Relaxed structures: LaInOSe2

In LaInOSe2, every La atom was replaced by Y, Nd or Lu. Each began in the structure of LaInOSe2, and the atoms and the lattice relaxed within its symmetry.

LaInOSe2 (P4/nmm), relaxed in PBEsol:
{"group": "P4/nmm", "origin": 2, "cell": {"a": 4.089, "c": 13.376}, "sites": [["In", "2c", 0.25, 0.25, 0.3908], ["La", "2c", 0.25, 0.25, 0.9094], ["O", "2a", 0.25, 0.75, 0], ["Se", "2c", 0.25, 0.25, 0.2031], ["Se", "2c", 0.25, 0.25, 0.5881]]}

NdInOSe2 (P4/nmm), spin-polarized, relaxed in r2SCAN:
{"group": "P4/nmm", "origin": 2, "cell": {"a": 4.071, "c": 13.398}, "sites": [["In", "2c", 0.25, 0.25, 0.3883], ["Nd", "2c", 0.25, 0.25, 0.9132], ["O", "2a", 0.25, 0.75, 0], ["Se", "2c", 0.25, 0.25, 0.2007], ["Se", "2c", 0.25, 0.25, 0.5873]]}

NdInOSe2 (P4/nmm), spin-polarized, relaxed in HSE06:
{"group": "P4/nmm", "origin": 2, "cell": {"a": 4.063, "c": 13.425}, "sites": [["In", "2c", 0.25, 0.25, 0.3884], ["Nd", "2c", 0.25, 0.25, 0.9137], ["O", "2a", 0.25, 0.75, 0], ["Se", "2c", 0.25, 0.25, 0.2016], ["Se", "2c", 0.25, 0.25, 0.5858]]}

LuInOSe2 (P4/nmm), unstable to distortion according to a learned potential, relaxed in PBEsol:
{"group": "P4/nmm", "origin": 2, "cell": {"a": 3.874, "c": 13.478}, "sites": [["In", "2c", 0.25, 0.25, 0.3783], ["Lu", "2c", 0.25, 0.25, 0.921], ["O", "2a", 0.25, 0.75, 0], ["Se", "2c", 0.25, 0.25, 0.1909], ["Se", "2c", 0.25, 0.25, 0.5846]]}

LuInOSe2 (P4/nmm), held on the lattice of LaInOSe2, relaxed in PBEsol:
{"group": "P4/nmm", "origin": 2, "cell": {"a": 4.089, "c": 13.376}, "sites": [["In", "2c", 0.25, 0.25, 0.3846], ["Lu", "2c", 0.25, 0.25, 0.9267], ["O", "2a", 0.25, 0.75, 0], ["Se", "2c", 0.25, 0.25, 0.1932], ["Se", "2c", 0.25, 0.25, 0.5864]]}

LuInOSe2 (P4/nmm), held on the lattice of LaInOSe2, relaxed in r2SCAN:
{"group": "P4/nmm", "origin": 2, "cell": {"a": 4.133, "c": 13.498}, "sites": [["In", "2c", 0.25, 0.25, 0.3853], ["Lu", "2c", 0.25, 0.25, 0.9278], ["O", "2a", 0.25, 0.75, 0], ["Se", "2c", 0.25, 0.25, 0.1955], ["Se", "2c", 0.25, 0.25, 0.5856]]}

LuInOSe2 (P4/nmm), held on the lattice of LaInOSe2, relaxed in HSE06:
{"group": "P4/nmm", "origin": 2, "cell": {"a": 4.126, "c": 13.502}, "sites": [["In", "2c", 0.25, 0.25, 0.3859], ["Lu", "2c", 0.25, 0.25, 0.9272], ["O", "2a", 0.25, 0.75, 0], ["Se", "2c", 0.25, 0.25, 0.197], ["Se", "2c", 0.25, 0.25, 0.5843]]}
